Relaxed structures: P42/mnm IrO2(101) on F-43m CuI(110)

4 cells of IrO2(101) on 4 of CuI(110), with [1-1-1] along [1-1-2]; the film is strained by +4.4% and −0.9% in the plane and −1.3% along its normal. The learned potential PET-MAD placed the film on the substrate, for up to three pairs of terminations. DFT then relaxed up to 6 Å on each side of the interface, with the rest of the substrate held and the rest of the film rigid, and the same atoms of each slab alone.

The interface (36 Cu, 36 I, 40 Ir and 80 O atoms), relaxed in r2SCAN+rVV10:
192
Lattice="4.2321 5.9851 0 -12.6964 5.9851 0 0 0 44.8" pbc="T T F"
I -2.132 1.431 7.173
I -10.597 7.417 7.173
I -6.365 7.417 7.173
I -2.132 7.417 7.173
Cu -0.018 0.667 8.364
Cu -8.482 6.653 8.364
Cu -4.25 6.653 8.364
Cu -0.018 6.653 8.364
Cu -2.094 2.717 9.355
Cu -10.559 8.703 9.355
Cu -6.327 8.703 9.355
Cu -2.095 8.703 9.355
I -8.451 4.346 9.487
I -4.219 4.346 9.487
I 0.013 4.346 9.487
I -8.451 10.332 9.487
Cu -8.458 5.941 11.488
Cu -4.226 5.941 11.488
Cu 0.006 5.941 11.488
Cu -8.458 11.926 11.488
I -2.112 1.448 11.61
I -10.576 7.434 11.61
I -6.344 7.434 11.61
I -2.112 7.434 11.61
Cu -6.348 2.993 13.684
Cu -2.116 2.993 13.684
Cu 2.116 2.993 13.684
I -8.464 4.489 13.684
I -4.232 4.489 13.684
I 0 4.489 13.684
Cu -6.348 8.978 13.684
I -8.464 10.474 13.684
Cu 0 0 15.8
I -2.116 1.496 15.8
Cu -8.464 5.985 15.8
Cu -4.232 5.985 15.8
Cu 0 5.985 15.8
I -10.58 7.481 15.8
I -6.348 7.481 15.8
I -2.116 7.481 15.8
Cu -6.348 2.993 17.916
Cu -2.116 2.993 17.916
Cu 2.116 2.993 17.916
I -8.464 4.489 17.916
I -4.232 4.489 17.916
I 0 4.489 17.916
Cu -6.348 8.978 17.916
I -8.464 10.474 17.916
Cu -8.55 6.191 19.86
I -6.251 7.432 19.948
I -2.22 1.432 20.045
Cu -4.099 6.011 19.995
Cu 4.138 5.987 20.031
I -10.738 7.532 20.065
I -2.03 7.546 20.105
Cu -0.056 5.793 20.215
Cu -6.086 9.179 21.813
Cu -6.323 3.434 21.882
I -8.483 10.12 21.857
I -8.439 4.829 22.011
I -3.967 4.508 22.116
Cu -2.077 2.572 22.398
I -0.181 4.331 22.425
Cu 2.015 2.907 22.481
I 2.259 6.555 24
I -10.993 6.871 24.073
I -6.269 7.815 24.056
Cu -4.18 5.829 24.179
Cu -9.259 10.089 24.3
I -2.274 8.941 24.445
Cu -0.297 5.669 24.718
Cu -8.479 6.689 24.854
O 2.219 3.659 25.824
O -9.352 5.134 25.829
O -7.854 9.998 25.788
O -3.104 2.309 25.905
O -0.361 2.524 25.882
O -6.771 5.515 25.909
O -4.093 6.551 25.871
O -1.234 6.679 25.998
Ir -11.139 5.561 26.548
Ir -1.665 1.25 26.592
Ir -4.836 2.501 26.638
Ir 0.5 4.029 26.61
Ir -5.851 7.049 26.638
Ir -9.02 8.624 26.627
Ir -7.933 4.111 26.664
Ir -2.676 5.534 26.691
O 1.288 5.801 27.338
O -4.104 4.257 27.371
O -1.242 4.461 27.45
O 4.029 6.051 27.351
O -10.353 7.253 27.363
O -7.577 7.564 27.444
O -5.048 8.743 27.367
O -2.336 8.928 27.443
O -6.917 10.606 28.329
O -8.396 4.846 28.424
O -5.835 6.155 28.427
O -9.437 9.328 28.434
O -1.958 1.831 28.474
O 0.542 3.191 28.457
O -3.058 6.272 28.482
O -0.496 7.681 28.453
Ir -5.508 9.514 29.145
Ir -8.674 11.039 29.127
Ir -1.253 3.549 29.196
Ir -4.462 5.004 29.173
Ir 0.874 6.523 29.165
Ir -7.616 6.552 29.174
Ir -10.788 8.009 29.155
Ir -2.323 8.018 29.186
O -5.824 3.723 29.933
O -0.505 5.239 29.924
O 2.257 5.418 29.946
O -12.145 6.718 29.916
O -6.858 8.218 29.93
O -4.115 8.402 29.948
O -3.052 3.907 29.951
O -9.399 6.912 29.955
O -1.272 2.597 30.943
O -7.628 5.577 30.92
O -2.333 7.077 30.94
O -8.68 10.075 30.909
O -5.94 10.287 30.941
O 1.486 2.79 30.958
O -4.866 5.786 30.962
O 0.431 7.278 30.965
Ir 0.122 1.492 31.707
Ir -3.053 2.99 31.707
Ir -6.227 4.485 31.707
Ir 2.237 4.486 31.707
Ir -9.401 5.982 31.707
Ir -0.936 5.981 31.707
Ir -4.111 7.478 31.707
Ir -7.285 8.974 31.707
O -4.818 3.42 32.501
O -2.276 4.673 32.477
O 0.472 4.916 32.501
O 3.015 6.169 32.477
O -11.166 6.412 32.501
O -8.624 7.665 32.477
O -5.876 7.908 32.501
O -3.334 9.161 32.477
O -3.06 2.074 33.474
O -0.299 2.267 33.496
O 2.23 3.571 33.474
O -9.408 5.067 33.474
O -6.647 5.26 33.496
O -4.118 6.563 33.474
O -1.357 6.756 33.496
O -7.705 9.749 33.496
Ir -1.674 0.981 34.273
Ir -4.839 2.437 34.261
Ir 0.451 3.933 34.261
Ir -8.022 3.973 34.273
Ir -11.187 5.429 34.261
Ir -2.732 5.469 34.273
Ir -5.897 6.925 34.261
Ir -9.08 8.462 34.273
O -4.115 4.163 34.987
O -1.342 4.317 35
O 1.175 5.659 34.987
O 3.948 5.813 35
O -10.464 7.155 34.987
O -7.69 7.31 35
O -5.173 8.652 34.987
O -2.4 8.806 35
O 0.4 2.985 36.021
O -5.949 5.978 36.021
O -0.658 7.474 36.021
O -7.007 10.467 36.021
O -2.13 1.732 36.076
O -8.478 4.724 36.076
O -3.188 6.221 36.076
O -9.536 9.213 36.076
Ir -1.436 3.515 36.776
Ir -4.574 4.767 36.776
Ir 0.716 6.264 36.776
Ir -7.784 6.508 36.776
Ir -10.922 7.76 36.776
Ir -2.494 8.004 36.776
Ir -5.632 9.256 36.776
Ir -8.842 10.996 36.776
O -5.88 3.592 37.512
O -0.589 5.088 37.512
O -12.228 6.585 37.512
O -6.938 8.081 37.512
O -3.111 3.847 37.574
O 2.179 5.343 37.574
O -9.46 6.84 37.574
O -4.17 8.336 37.574

The strained slab of P42/mnm IrO2(101) alone (40 Ir and 80 O atoms), relaxed in r2SCAN+rVV10:
120
Lattice="4.2321 5.9851 0 -12.6964 5.9851 0 0 0 25.6" pbc="T T F"
O -3.031 2.15 6.992
O 2.259 3.646 6.992
O -9.379 5.143 6.991
O -4.089 6.639 6.992
O -0.271 2.422 7.056
O -6.619 5.414 7.056
O -1.329 6.91 7.056
O -7.677 9.903 7.056
Ir -1.557 1.237 7.758
Ir -4.702 2.505 7.754
Ir 0.588 4.001 7.754
Ir -7.905 4.229 7.758
Ir -11.05 5.497 7.754
Ir -2.615 5.726 7.758
Ir -5.76 6.994 7.754
Ir -8.963 8.718 7.758
O -3.996 4.274 8.446
O 1.294 5.771 8.445
O -10.344 7.267 8.445
O -5.054 8.763 8.445
O -1.238 4.53 8.497
O 4.052 6.026 8.497
O -7.586 7.522 8.497
O -2.296 9.018 8.496
O 0.481 3.173 9.527
O -5.867 6.166 9.527
O -0.577 7.662 9.527
O -6.925 10.654 9.527
O -2.045 1.84 9.553
O -8.393 4.833 9.553
O -3.103 6.329 9.553
O -9.451 9.322 9.553
Ir -4.465 5.022 10.246
Ir 0.826 6.518 10.246
Ir -10.813 8.014 10.246
Ir -5.522 9.51 10.246
Ir -1.298 3.573 10.26
Ir -7.646 6.566 10.26
Ir -2.356 8.062 10.259
Ir -8.704 11.055 10.259
O 0.515 0.752 11.017
O -5.833 3.745 11.017
O -3.077 3.932 11.044
O -0.542 5.241 11.017
O 2.214 5.428 11.044
O -9.425 6.924 11.044
O -6.891 8.234 11.017
O -4.135 8.42 11.044
O -1.31 2.606 12.019
O 1.448 2.808 12.045
O -7.658 5.598 12.019
O -4.9 5.8 12.045
O -2.368 7.095 12.019
O 0.39 7.296 12.045
O -8.716 10.087 12.019
O -5.958 10.289 12.045
Ir 0.089 1.509 12.798
Ir -3.086 3.006 12.798
Ir -6.259 4.502 12.798
Ir 2.204 4.502 12.798
Ir -9.434 5.999 12.798
Ir -0.969 5.998 12.798
Ir -4.144 7.495 12.798
Ir -7.317 8.99 12.798
O -4.851 3.436 13.592
O -2.308 4.689 13.567
O 0.44 4.932 13.592
O 2.982 6.185 13.567
O -11.199 6.429 13.592
O -8.656 7.682 13.567
O -5.908 7.925 13.592
O -3.366 9.178 13.567
O -3.092 2.091 14.565
O -0.332 2.284 14.587
O 2.198 3.587 14.565
O -9.441 5.083 14.565
O -6.68 5.276 14.587
O -4.15 6.58 14.565
O -1.39 6.772 14.587
O -7.738 9.765 14.587
Ir -1.707 0.997 15.364
Ir -4.872 2.453 15.352
Ir 0.418 3.949 15.352
Ir -8.055 3.99 15.364
Ir -11.22 5.446 15.352
Ir -2.765 5.486 15.364
Ir -5.93 6.942 15.352
Ir -9.113 8.479 15.364
O -4.148 4.179 16.078
O -1.374 4.333 16.09
O 1.142 5.676 16.078
O 3.916 5.83 16.09
O -10.496 7.172 16.078
O -7.723 7.326 16.09
O -5.206 8.668 16.078
O -2.432 8.822 16.09
O 0.367 3.002 17.112
O -5.981 5.994 17.112
O -0.691 7.49 17.112
O -7.039 10.483 17.112
O -2.162 1.748 17.167
O -8.511 4.741 17.167
O -3.22 6.237 17.167
O -9.569 9.23 17.167
Ir -1.469 3.531 17.866
Ir -4.607 4.784 17.867
Ir 0.683 6.28 17.867
Ir -7.817 6.524 17.866
Ir -10.955 7.776 17.867
Ir -2.527 8.02 17.866
Ir -5.665 9.273 17.867
Ir -8.875 11.013 17.866
O 0.436 0.616 18.603
O -5.912 3.609 18.603
O -0.622 5.105 18.603
O -6.97 8.098 18.603
O -3.144 3.864 18.664
O 2.146 5.36 18.664
O -9.492 6.856 18.664
O -4.202 8.352 18.664
